Relaxed point defects in BiAlO3 (R-3)

Each is one defect in a periodic cell, named by the atoms that it adds and removes. Nearby atoms may have rearranged, and its site needn't be the most stable one. Unless it was free, the lattice is the bulk crystal's, which may come from another functional.

One O vacancy (Al14Bi14O41), relaxed in r2SCAN:
69
Lattice="-2.4885 -7.1838 7.0102 -7.4656 -1.4368 -7.0102 0 0 -21.0306" pbc="T T T"
Bi -7.263 -1.447 -26.092
Bi -7.493 -4.203 -23.135
O -9.045 -7.053 -22.092
O -4.057 -1.583 -22.066
O -6.548 -2.733 -22.041
Al -4.962 -2.873 -21.027
Al -7.452 -1.443 -20.998
Al -2.466 -1.441 -21.012
O -8.35 -5.911 -20.029
O -5.646 -4.326 -20.007
O -3.387 -2.754 -19.991
O -5.874 -1.585 -19.957
Bi -7.452 -4.337 -18.991
Bi -7.463 -7.205 -16.062
Bi -4.975 -2.872 -16.078
O -4.309 -7.189 -15.077
O -6.563 -5.616 -15.064
O -4.073 -4.444 -15.078
O -6.794 -2.878 -15.073
O -1.801 -2.877 -15.053
O -4.055 -1.309 -15.064
O -9.248 -7.196 -15.014
Al -4.965 -5.755 -14.007
Al -7.46 -4.314 -14.03
Al -2.506 -4.327 -14.019
Al -7.458 -1.441 -14.037
Al -2.48 -1.449 -14.006
O -5.672 -7.188 -13.006
O -8.387 -5.591 -12.968
O -3.396 -5.607 -12.998
O -5.89 -4.444 -12.985
O -3.15 -2.882 -12.978
O -5.881 -1.312 -12.995
O -0.9 -1.311 -12.948
Bi -7.456 -7.172 -11.973
Bi -4.971 -2.883 -11.981
Bi -4.941 -5.845 -9.127
Bi -2.533 -1.447 -9.033
O -9.042 -7.326 -8.066
O -6.758 -5.761 -8.058
O -4.024 -4.222 -8.138
O -6.546 -3.017 -8.074
O -1.591 -3.002 -8.052
O -4.055 -7.334 -8.005
O -4.382 -1.442 -7.956
Al -4.949 -3.005 -7.141
Al -7.452 -7.187 -7.028
Al -7.472 -4.316 -7.027
Al -2.473 -4.331 -7.017
O -5.885 -7.336 -5.955
O -8.126 -5.76 -5.986
O -3.165 -5.741 -5.958
O -5.862 -4.162 -6.007
O -3.445 -3.005 -6.008
O -0.685 -1.434 -5.99
Bi -4.988 -5.75 -4.969
Bi -2.505 -1.434 -5.007
Bi -2.475 -4.313 -2.069
Bi -0.018 -0.008 -2.055
O -4.078 -7.062 -1.06
O -6.528 -5.838 -1.143
O -4.282 -4.305 -1.051
O -1.574 -2.745 -1.07
Al -7.438 -7.058 -0.142
Al -4.964 -5.731 -0.038
O -5.928 -7.054 0.988
O -3.401 -5.894 1.021
O -0.895 -1.595 1.012
Bi -2.473 -4.323 2.032
